Relaxed point defects in ZrMoN (P4/nmm)

Each is one defect in a periodic cell, named by the atoms that it adds and removes. Nearby atoms may have rearranged, and its site needn't be the most stable one. Unless it was free, the lattice is the bulk crystal's, which may come from another functional.

Os in place of one Mo atom (Mo19N20OsZr20), relaxed in r2SCAN:
60
Lattice="-9.6456 -3.2152 0 3.2152 -9.6456 0 3.2152 6.4304 7.8118" pbc="T T T"
N -7.23 -7.232 1.045
N -4.011 -7.232 1.043
N -0.799 -7.228 1.043
N -4.015 -4.02 1.043
N -0.803 -4.016 1.042
N -4.015 -0.801 1.045
N -4.011 -10.444 1.055
N 2.413 -7.228 1.055
N -7.227 -4.021 1.055
N -0.804 -0.805 1.055
Zr -5.622 -8.84 1.232
Zr -2.401 -8.833 1.227
Zr 0.808 -8.839 1.232
Zr -5.616 -5.63 1.227
Zr 0.802 -5.619 1.227
Zr -8.838 -2.409 1.249
Zr -5.623 -2.409 1.232
Zr -2.413 -2.415 1.227
Zr 0.808 -2.409 1.232
Zr -2.407 -5.624 1.251
Mo -4.015 -7.241 3.244
Mo -0.79 -7.232 3.244
Mo 2.427 -7.242 3.241
Mo -4.024 -4.017 3.244
Mo -0.8 -4.007 3.244
Mo 2.416 -4.017 3.239
Mo -7.241 -0.813 3.241
Mo -4.015 -0.801 3.239
Mo -0.789 -0.79 3.241
Mo 2.404 -0.791 3.241
Mo -5.634 -5.615 4.562
Mo -2.407 -5.624 4.566
Mo 0.819 -5.633 4.562
Mo 4.023 -5.635 4.572
Mo -5.633 -2.409 4.572
Mo -2.398 -2.398 4.562
Mo 0.808 -2.398 4.572
Mo -5.631 0.795 4.562
Mo -2.397 0.806 4.573
Os 0.808 0.807 4.629
Zr -4.015 -4.019 6.585
Zr -0.803 -4.016 6.585
Zr 2.415 -4.017 6.58
Zr 5.634 -4.017 6.585
Zr -4.015 -0.802 6.58
Zr -0.798 -0.801 6.584
Zr 2.415 -0.799 6.584
Zr -4.014 2.416 6.585
Zr -0.799 2.411 6.584
Zr 2.414 2.413 6.584
N -2.407 -5.624 6.774
N 0.809 -5.625 6.761
N -2.407 -2.408 6.761
N 0.808 -2.404 6.763
N 4.022 -2.408 6.76
N -5.623 0.805 6.76
N -2.403 0.806 6.764
N 0.808 0.806 6.771
N 4.019 0.806 6.764
N 0.808 4.017 6.763

Os in place of one N atom (Mo20N19OsZr20), relaxed in r2SCAN:
60
Lattice="-9.6456 -3.2152 0 3.2152 -9.6456 0 3.2152 6.4304 7.8118" pbc="T T T"
N -4.034 -10.442 1.036
N 2.405 -7.249 1.036
N -7.227 -4.004 1.036
N -0.789 -0.811 1.036
N -4.048 -7.262 1.097
N -0.776 -7.263 1.097
N -7.234 -7.234 1.06
N -4.047 -3.99 1.097
N -0.775 -3.991 1.097
N -4.019 -0.804 1.06
Zr -5.652 -8.856 1.25
Zr 0.818 -8.868 1.25
Zr -2.411 -8.841 1.219
Zr -5.626 -5.627 1.219
Zr 0.803 -5.626 1.219
Zr -8.842 -2.411 1.199
Zr -5.641 -2.386 1.25
Zr -2.412 -2.412 1.219
Zr 0.83 -2.397 1.25
Zr -2.411 -5.627 1.396
Mo 2.372 -7.201 3.201
Mo -7.201 -0.764 3.201
Mo -0.837 -0.844 3.201
Mo 2.451 -0.837 3.201
Mo -4.038 -7.251 3.261
Mo -0.787 -7.254 3.261
Mo -4.036 -4 3.261
Mo -0.784 -4.002 3.261
Mo 2.411 -4.019 3.255
Mo -4.019 -0.804 3.255
Mo 0.804 0.804 4.25
Mo -5.612 -5.652 4.57
Mo -2.411 -5.627 4.563
Mo 0.789 -5.602 4.57
Mo 4.02 -5.635 4.565
Mo -5.635 -2.412 4.565
Mo -2.436 -2.426 4.57
Mo 0.803 -2.403 4.565
Mo -5.602 0.819 4.57
Mo -2.403 0.805 4.565
Zr -4.006 -4.036 6.574
Zr -0.821 -4.032 6.574
Zr 2.411 -4.019 6.588
Zr 5.644 -4.006 6.574
Zr -4.019 -0.804 6.588
Os 0.804 0.804 6.559
Zr -4.032 2.429 6.574
Zr -0.926 -0.927 6.65
Zr 2.535 -0.926 6.65
Zr -0.927 2.533 6.65
Zr 2.533 2.535 6.65
N -2.411 -5.627 6.768
N 0.762 -5.573 6.777
N -2.465 -2.453 6.777
N 0.797 -2.453 6.753
N 4.061 -2.465 6.777
N -5.573 0.845 6.777
N -2.453 0.811 6.753
N 4.061 0.797 6.753
N 0.811 4.061 6.753

Si in place of one Zr atom (Mo20N20SiZr19), relaxed in r2SCAN:
60
Lattice="-9.6456 -3.2152 0 3.2152 -9.6456 0 3.2152 6.4304 7.8118" pbc="T T T"
N -0.799 -7.25 1.049
N -7.242 -7.228 1.05
N -4.03 -7.23 1.048
N -4.035 -4.029 1.038
Si -8.662 -2.228 0.978
N -4.144 -10.572 1.056
N 2.669 -7.464 1.081
N -0.788 -4.028 1.051
N -7.458 -3.765 1.081
N -4.017 -0.805 1.053
N -0.833 -0.835 1.078
Zr 0.829 -8.864 1.218
Zr -5.63 -8.817 1.23
Zr -2.396 -8.825 1.242
Zr -5.601 -5.643 1.237
Zr -2.416 -5.634 1.24
Zr 0.782 -5.604 1.238
Zr -5.609 -2.416 1.231
Zr -2.433 -2.444 1.236
Zr 0.79 -2.387 1.219
Mo -0.794 -7.233 3.245
Mo 2.433 -7.249 3.229
Mo -4.025 -4.026 3.248
Mo -0.807 -4.026 3.249
Mo 2.413 -4.014 3.237
Mo -4.02 -0.802 3.248
Mo -0.797 -0.806 3.233
Mo 2.403 -0.781 3.234
Mo -4.009 -7.23 3.254
Mo -7.224 -0.788 3.253
Mo 0.814 0.811 4.53
Mo -5.629 -5.613 4.574
Mo -2.404 -5.624 4.615
Mo 0.82 -5.637 4.564
Mo 4.022 -5.621 4.561
Mo -5.62 -2.408 4.572
Mo -2.401 -2.405 4.566
Mo 0.81 -2.404 4.558
Mo -5.63 0.808 4.58
Mo -2.406 0.806 4.564
Zr -0.783 -4.007 6.537
Zr -4.001 -4.021 6.575
Zr 2.413 -4.02 6.589
Zr 5.618 -4.023 6.625
Zr -4.016 -0.797 6.598
Zr -0.802 -0.802 6.581
Zr 2.424 -0.809 6.594
Zr -4.026 2.423 6.573
Zr -0.809 2.413 6.581
Zr 2.417 2.411 6.591
N 0.806 0.802 6.741
N 0.807 -5.624 6.764
N -2.404 -2.405 6.763
N 0.798 -2.41 6.767
N 4.028 -2.409 6.771
N -5.626 0.811 6.773
N -2.42 0.814 6.772
N 4.031 0.791 6.778
N 0.808 4.01 6.761
N -2.395 -5.612 6.943

Si in place of one Mo atom (Mo19N20SiZr20), relaxed in r2SCAN:
60
Lattice="-9.6456 -3.2152 0 3.2152 -9.6456 0 3.2152 6.4304 7.8118" pbc="T T T"
N -4.007 -7.227 1.027
N -0.804 -7.224 1.027
N -4.01 -4.024 1.027
N -0.807 -4.021 1.027
N -4.015 -10.45 1.073
N -7.23 -7.232 1.051
N 2.419 -7.232 1.073
N -7.233 -4.016 1.073
N -4.015 -0.801 1.051
N -0.799 -0.798 1.073
Zr -5.626 -8.848 1.247
Zr -2.404 -8.835 1.228
Zr 0.817 -8.843 1.247
Zr -5.618 -5.628 1.227
Zr -2.407 -5.624 1.238
Zr 0.803 -5.621 1.228
Zr -5.631 -2.405 1.247
Zr -2.411 -2.414 1.228
Zr 0.812 -2.4 1.247
Zr -8.838 -2.409 1.284
Mo -4.017 -7.226 3.228
Mo -0.806 -7.234 3.227
Mo -4.008 -4.015 3.227
Mo -0.798 -4.023 3.227
Mo 2.416 -4.016 3.245
Mo -4.015 -0.801 3.245
Mo 2.405 -7.224 3.271
Mo -7.222 -0.791 3.271
Mo -0.807 -0.811 3.271
Mo 2.426 -0.809 3.271
Mo -5.622 -5.627 4.563
Mo -2.407 -5.624 4.564
Mo 0.807 -5.621 4.563
Mo 4.023 -5.632 4.578
Mo -5.63 -2.408 4.578
Mo -2.41 -2.41 4.563
Mo 0.809 -2.402 4.578
Mo -5.62 0.807 4.563
Mo -2.4 0.806 4.578
Si 0.808 0.806 4.578
Zr -4.009 -4.025 6.582
Zr -0.808 -4.022 6.582
Zr 2.416 -4.017 6.581
Zr 5.639 -4.011 6.582
Zr -4.015 -0.801 6.581
Zr -0.817 -0.82 6.584
Zr 2.435 -0.819 6.584
N 0.808 0.806 6.578
Zr -4.02 2.422 6.582
Zr -0.818 2.432 6.584
Zr 2.433 2.433 6.584
N -2.407 -5.624 6.793
N 0.806 -5.623 6.769
N -2.408 -2.411 6.769
N 0.806 -2.406 6.765
N 4.025 -2.41 6.769
N -5.621 0.808 6.769
N -2.404 0.809 6.765
N 4.02 0.804 6.765
N 0.811 4.018 6.765

Si in place of one N atom (Mo20N19SiZr20), relaxed in r2SCAN:
60
Lattice="-9.6456 -3.2152 0 3.2152 -9.6456 0 3.2152 6.4304 7.8118" pbc="T T T"
N -4.029 -10.444 1.045
N 2.413 -7.246 1.045
N -7.227 -4.002 1.045
N -0.785 -0.804 1.045
N -4.037 -7.254 1.092
N -0.777 -7.254 1.092
N -7.23 -7.232 1.053
N -4.037 -3.995 1.092
N -0.778 -3.995 1.092
N -4.015 -0.802 1.053
Zr -2.405 -8.849 1.221
Zr -5.632 -5.627 1.221
Zr 0.817 -5.622 1.221
Zr -8.838 -2.409 1.211
Zr -2.41 -2.4 1.221
Zr -5.646 -8.858 1.253
Zr 0.826 -8.863 1.253
Zr -2.407 -5.624 1.278
Zr -5.641 -2.386 1.253
Zr 0.832 -2.391 1.252
Mo 2.378 -7.2 3.222
Mo -7.198 -0.764 3.222
Mo -0.831 -0.839 3.222
Mo 2.453 -0.833 3.222
Mo -4.026 -7.247 3.251
Mo -0.785 -7.243 3.251
Mo -4.03 -4.006 3.251
Mo -0.789 -4.002 3.251
Mo 2.416 -4.017 3.252
Mo -4.015 -0.801 3.252
Mo 0.808 0.806 4.309
Mo -5.605 -5.644 4.572
Mo -2.407 -5.624 4.56
Mo 0.791 -5.604 4.572
Mo 4.022 -5.63 4.566
Mo -5.628 -2.408 4.566
Mo -2.427 -2.426 4.572
Mo 0.809 -2.403 4.566
Mo -5.603 0.823 4.572
Mo -2.401 0.805 4.566
Zr -4.006 -4.025 6.571
Zr -0.808 -4.026 6.572
Zr 2.416 -4.017 6.585
Zr 5.639 -4.007 6.572
Zr -4.015 -0.801 6.585
Si 0.808 0.806 6.591
Zr -4.024 2.422 6.572
Zr -0.922 -0.92 6.651
Zr 2.534 -0.924 6.651
Zr -0.918 2.536 6.651
Zr 2.538 2.532 6.651
N -2.407 -5.624 6.767
N 0.764 -5.58 6.778
N -2.452 -2.453 6.778
N 4.067 -2.454 6.777
N 0.801 -2.443 6.764
N -2.442 0.813 6.764
N 4.057 0.8 6.764
N -5.578 0.85 6.777
N 0.815 4.056 6.764

V in place of one Zr atom (Mo20N20VZr19, net moment 1.4 μB), relaxed in r2SCAN:
60
Lattice="-9.6456 -3.2152 0 3.2152 -9.6456 0 3.2152 6.4304 7.8118" pbc="T T T"
N -4.023 -7.24 1.049
N -0.792 -7.24 1.049
N -4.023 -4.008 1.049
N -0.791 -4.009 1.049
N -4.046 -10.48 1.067
N 2.449 -7.263 1.067
N -7.23 -7.232 1.055
N -7.263 -3.985 1.067
N -4.015 -0.802 1.055
N -0.768 -0.768 1.067
Zr -5.621 -8.874 1.22
Zr -2.401 -8.828 1.228
Zr 0.842 -8.838 1.219
Zr -5.611 -5.63 1.228
Zr -2.407 -5.624 1.236
Zr 0.797 -5.618 1.228
V -8.837 -2.409 1.219
Zr -5.657 -2.41 1.22
Zr -2.413 -2.42 1.228
Zr 0.807 -2.375 1.219
Mo 2.436 -7.252 3.227
Mo -4.013 -7.234 3.249
Mo -0.797 -7.23 3.249
Mo -4.017 -4.018 3.249
Mo -0.801 -4.014 3.249
Mo 2.416 -4.017 3.246
Mo -7.251 -0.822 3.227
Mo -4.015 -0.801 3.246
Mo -0.779 -0.781 3.227
Mo 2.395 -0.781 3.227
Mo -5.62 -5.625 4.565
Mo -2.407 -5.624 4.568
Mo 0.806 -5.623 4.565
Mo 4.022 -5.63 4.563
Mo -5.628 -2.407 4.563
Mo -2.408 -2.411 4.565
Mo 0.81 -2.404 4.563
Mo -5.621 0.808 4.565
Mo -2.402 0.804 4.563
Mo 0.808 0.806 4.56
Zr -4.002 -4.029 6.598
Zr -0.812 -4.029 6.597
Zr 2.415 -4.017 6.593
Zr 5.643 -4.004 6.598
Zr -4.015 -0.802 6.593
Zr -0.797 -0.803 6.583
Zr 2.416 -0.798 6.583
Zr -4.027 2.426 6.597
Zr -0.801 2.411 6.583
Zr 2.412 2.415 6.583
N -2.407 -5.624 6.806
N 0.804 -5.624 6.761
N -2.407 -2.413 6.761
N 0.805 -2.413 6.766
N 4.027 -2.409 6.761
N -5.622 0.81 6.761
N -2.411 0.809 6.766
N 0.808 0.806 6.766
N 4.027 0.804 6.766
N 0.811 4.025 6.766

V in place of one Mo atom (Mo19N20VZr20, net moment 0.3 μB), relaxed in r2SCAN:
60
Lattice="-9.6456 -3.2152 0 3.2152 -9.6456 0 3.2152 6.4304 7.8118" pbc="T T T"
N -4.017 -7.232 1.043
N -0.806 -7.232 1.043
N -4.017 -4.021 1.043
N -0.806 -4.021 1.043
N -4.021 -10.452 1.063
N -7.234 -7.234 1.051
N 2.414 -7.236 1.063
N -7.237 -4.017 1.063
N -4.019 -0.804 1.051
N -0.801 -0.801 1.063
Zr -5.628 -8.844 1.23
Zr -2.413 -8.842 1.229
Zr 0.806 -8.843 1.23
Zr -5.627 -5.625 1.229
Zr -2.411 -5.627 1.205
Zr 0.804 -5.628 1.229
Zr -8.842 -2.411 1.244
Zr -5.629 -2.41 1.23
Zr -2.41 -2.411 1.229
Zr 0.805 -2.409 1.23
Mo -4.019 -7.228 3.241
Mo -0.81 -7.234 3.241
Mo -4.013 -4.019 3.241
Mo -0.804 -4.025 3.241
Mo 2.411 -4.019 3.249
Mo -4.019 -0.804 3.249
Mo 2.412 -7.239 3.268
Mo -7.239 -0.805 3.268
Mo -0.799 -0.803 3.268
Mo 2.41 -0.799 3.268
V 0.804 0.804 4.527
Mo -5.621 -5.629 4.567
Mo -2.411 -5.627 4.568
Mo 0.799 -5.624 4.567
Mo 4.018 -5.63 4.565
Mo -5.63 -2.41 4.565
Mo -2.414 -2.417 4.567
Mo 0.805 -2.408 4.565
Mo -5.624 0.809 4.567
Mo -2.408 0.803 4.565
Zr -4.017 -4.02 6.586
Zr -0.804 -4.021 6.586
Zr 2.411 -4.019 6.585
Zr 5.627 -4.017 6.586
Zr -4.019 -0.804 6.585
Zr -0.806 -0.806 6.579
Zr 2.413 -0.806 6.579
Zr -4.021 2.412 6.586
Zr -0.806 2.413 6.579
Zr 2.413 2.413 6.579
N 0.804 0.804 6.669
N -2.411 -5.627 6.771
N 0.803 -5.626 6.766
N -2.412 -2.413 6.766
N 0.803 -2.41 6.761
N 4.02 -2.412 6.766
N -5.626 0.805 6.766
N -2.41 0.805 6.761
N 4.017 0.803 6.761
N 0.805 4.017 6.761

V in place of one N atom (Mo20N19VZr20), relaxed in r2SCAN:
60
Lattice="-9.6456 -3.2152 0 3.2152 -9.6456 0 3.2152 6.4304 7.8118" pbc="T T T"
N 2.415 -7.243 1.048
N -0.799 -0.801 1.027
N -4.029 -10.449 1.077
N -7.217 -7.21 1.09
N -3.997 -7.225 1.061
N -0.799 -7.235 1.121
N -7.227 -4.01 1.105
N -4.01 -4.031 1.057
N -4.032 -0.811 1.064
Zr -5.611 -8.826 1.242
Zr -5.602 -5.622 1.242
Zr 0.817 -5.613 1.237
N -0.794 -4.013 1.168
Zr -8.824 -2.394 1.2
Zr -2.464 -2.428 1.215
Zr -2.426 -8.86 1.263
Zr 0.801 -8.874 1.251
Zr -2.413 -5.63 1.286
Zr -5.637 -2.407 1.276
Zr 0.86 -2.379 1.278
Mo -1.011 -1.035 3.13
Mo 2.276 -7.06 3.16
Mo -4.036 -7.256 3.264
Mo -0.829 -7.237 3.266
Mo -4.029 -4.038 3.258
Mo -0.814 -4.014 3.283
Mo 2.402 -3.994 3.283
Mo -7.245 -0.819 3.288
Mo -4.049 -0.804 3.261
Mo 2.429 -0.784 3.307
Mo 0.223 0.666 4.116
Mo 4.009 -5.677 4.602
Mo -5.625 -5.63 4.587
Mo -2.425 -5.632 4.583
Mo 0.764 -5.579 4.611
Mo -2.474 -2.465 4.612
Mo -5.597 -2.426 4.633
Mo 0.799 -2.381 4.605
Mo -5.624 0.804 4.585
Mo -2.502 0.805 4.582
V 1.543 0.994 5.513
Zr 2.413 -4.051 6.608
Zr -3.994 -4.011 6.605
Zr -0.79 -4.01 6.602
Zr 5.64 -4.005 6.586
Zr -3.993 -0.802 6.626
Zr -0.833 -0.837 6.618
Zr -3.997 2.437 6.603
Zr -0.826 2.447 6.598
N -2.392 -5.62 6.79
N 0.82 -5.628 6.808
N -2.383 -2.404 6.796
N 0.818 -2.415 6.797
N 4.064 -2.443 6.78
Zr 2.523 -0.963 6.771
N -2.39 0.817 6.773
N 4.065 0.8 6.817
N -5.546 0.883 6.789
Zr 2.576 2.597 6.842
N 0.821 4.056 6.792

Ta in place of one Zr atom (Mo20N20TaZr19), relaxed in r2SCAN:
60
Lattice="-9.6456 -3.2152 0 3.2152 -9.6456 0 3.2152 6.4304 7.8118" pbc="T T T"
N -4.069 -10.498 1.042
N 2.46 -7.284 1.042
N -7.282 -3.969 1.042
N -0.754 -0.756 1.042
N -7.234 -7.234 1.05
N -4.03 -7.229 1.051
N -0.809 -7.245 1.051
N -4.014 -4.008 1.051
N -0.793 -4.024 1.051
N -4.019 -0.804 1.05
Zr -5.628 -8.854 1.225
Zr -2.419 -8.849 1.223
Zr 0.816 -8.843 1.225
Zr -5.633 -5.619 1.223
Zr -2.411 -5.627 1.228
Zr 0.811 -5.634 1.223
Zr -5.638 -2.41 1.225
Zr -2.404 -2.405 1.223
Zr 0.805 -2.399 1.225
Ta -8.842 -2.411 1.296
Mo 2.431 -7.254 3.23
Mo -4.02 -7.234 3.245
Mo -0.803 -7.235 3.245
Mo -4.019 -4.018 3.245
Mo -0.803 -4.019 3.245
Mo 2.411 -4.019 3.243
Mo -7.254 -0.824 3.23
Mo -4.019 -0.804 3.243
Mo -0.784 -0.784 3.23
Mo 2.391 -0.784 3.23
Mo -5.625 -5.63 4.564
Mo -2.411 -5.627 4.572
Mo 0.803 -5.623 4.564
Mo 4.02 -5.629 4.568
Mo -5.629 -2.413 4.568
Mo -2.414 -2.413 4.564
Mo 0.803 -2.409 4.568
Mo -5.623 0.805 4.564
Mo -2.409 0.805 4.568
Mo 0.804 0.804 4.577
Zr -4.011 -4.029 6.573
Zr -0.814 -4.027 6.573
Zr 2.411 -4.019 6.587
Zr 5.637 -4.011 6.573
Zr -4.019 -0.804 6.587
Zr -0.805 -0.804 6.584
Zr 2.411 -0.805 6.584
Zr -4.027 2.422 6.573
Zr -0.804 2.413 6.584
Zr 2.413 2.411 6.584
N -2.411 -5.627 6.819
N 0.801 -5.625 6.761
N -2.413 -2.414 6.761
N 0.797 -2.417 6.765
N 4.022 -2.413 6.761
N -5.625 0.806 6.761
N -2.417 0.81 6.765
N 0.804 0.804 6.77
N 4.025 0.797 6.765
N 0.81 4.025 6.765

Ta in place of one Mo atom (Mo19N20TaZr20), relaxed in r2SCAN:
60
Lattice="-9.6456 -3.2152 0 3.2152 -9.6456 0 3.2152 6.4304 7.8118" pbc="T T T"
N -4.018 -10.45 1.051
N -7.23 -7.232 1.051
N -4.014 -7.23 1.053
N -0.801 -7.231 1.053
N 2.419 -7.235 1.051
N -7.233 -4.013 1.051
N -4.013 -4.018 1.053
N -0.801 -4.018 1.053
N -4.015 -0.801 1.051
N -0.796 -0.798 1.051
Zr -5.625 -8.842 1.23
Zr -2.407 -8.842 1.23
Zr 0.81 -8.842 1.23
Zr -5.625 -5.624 1.23
Zr -2.407 -5.624 1.207
Zr 0.811 -5.624 1.23
Zr -8.838 -2.409 1.237
Zr -5.625 -2.406 1.23
Zr -2.407 -2.406 1.23
Zr 0.811 -2.407 1.23
Mo -4.013 -7.224 3.245
Mo -0.808 -7.23 3.245
Mo 2.38 -7.201 3.244
Mo -4.007 -4.018 3.245
Mo -0.801 -4.025 3.245
Mo -7.199 -0.766 3.243
Mo -0.831 -0.837 3.244
Mo 2.451 -0.833 3.244
Mo 2.415 -4.017 3.252
Mo -4.015 -0.802 3.252
Ta 0.808 0.806 4.527
Mo -5.611 -5.635 4.572
Mo -2.407 -5.624 4.57
Mo 0.796 -5.614 4.572
Mo 4.023 -5.623 4.565
Mo -5.621 -2.409 4.565
Mo -2.418 -2.421 4.572
Mo 0.808 -2.411 4.565
Mo -5.612 0.818 4.572
Mo -2.409 0.806 4.565
Zr -4.011 -4.016 6.586
Zr -0.799 -4.021 6.586
Zr 2.416 -4.016 6.586
Zr 5.63 -4.013 6.586
Zr -4.015 -0.801 6.586
Zr -0.814 -0.816 6.598
Zr 2.43 -0.816 6.598
Zr -4.019 2.413 6.586
Zr -0.814 2.429 6.598
Zr 2.43 2.428 6.598
N 0.808 0.806 6.721
N -2.407 -5.624 6.773
N 0.806 -5.623 6.77
N -2.409 -2.411 6.769
N 0.808 -2.411 6.764
N 4.026 -2.411 6.77
N -5.621 0.809 6.77
N -2.409 0.806 6.763
N 4.025 0.806 6.764
N 0.808 4.023 6.764

Ta in place of one N atom (Mo20N19TaZr20), relaxed in r2SCAN:
60
Lattice="-9.6456 -3.2152 0 3.2152 -9.6456 0 3.2152 6.4304 7.8118" pbc="T T T"
N -4.038 -10.435 1.039
N -7.261 -7.241 1.033
N -0.849 -7.227 0.981
N 2.381 -7.231 1.039
N -7.241 -4.002 1.047
N -0.845 -4.025 0.987
N -4.071 -7.257 1.107
N -4.069 -3.994 1.122
N -4.028 -0.815 1.051
N -0.802 -0.795 1.059
Zr -5.669 -8.858 1.22
Zr -2.418 -8.85 1.22
Zr -5.665 -5.623 1.217
Zr 0.744 -5.62 1.185
Zr -5.656 -2.396 1.249
Zr -2.41 -2.407 1.235
Zr 0.815 -2.385 1.248
Zr 0.81 -8.853 1.255
Zr -8.842 -2.403 1.251
Zr -2.57 -5.622 1.526
Mo -0.794 -7.238 3.218
Mo 2.363 -7.215 3.227
Mo -0.814 -4.008 3.225
Mo 2.384 -4.032 3.215
Mo -7.225 -0.777 3.221
Mo -4.026 -0.805 3.244
Mo -0.841 -0.829 3.242
Mo 2.419 -0.818 3.227
Mo -4.059 -7.271 3.261
Mo -4.066 -3.97 3.288
Mo -5.606 -5.677 4.545
Mo 0.793 -5.63 4.547
Mo 3.99 -5.621 4.532
Mo 0.765 -2.447 4.527
Mo 0.794 0.798 4.531
Mo -5.573 0.858 4.534
Mo -2.412 -5.61 4.571
Mo -5.684 -2.398 4.6
Mo -2.436 -2.4 4.575
Mo -2.402 0.811 4.565
Zr 2.507 -1.267 6.459
Zr 2.539 2.867 6.46
Zr 2.406 -4.118 6.582
Zr -4.026 -4.021 6.587
Zr -0.835 -4.015 6.57
Zr 5.683 -3.937 6.581
Zr -4.001 -0.781 6.587
Zr -0.806 -0.817 6.65
Zr -3.977 2.448 6.567
N 0.76 -2.532 6.739
N 3.884 0.813 6.725
Zr -0.791 2.406 6.654
N 0.799 4.114 6.748
N -2.397 -5.599 6.781
N 0.815 -5.623 6.754
N 4.14 -2.512 6.781
N -2.427 -2.41 6.762
N -2.412 0.81 6.767
N -5.471 0.923 6.773
Ta 1.521 0.801 6.947
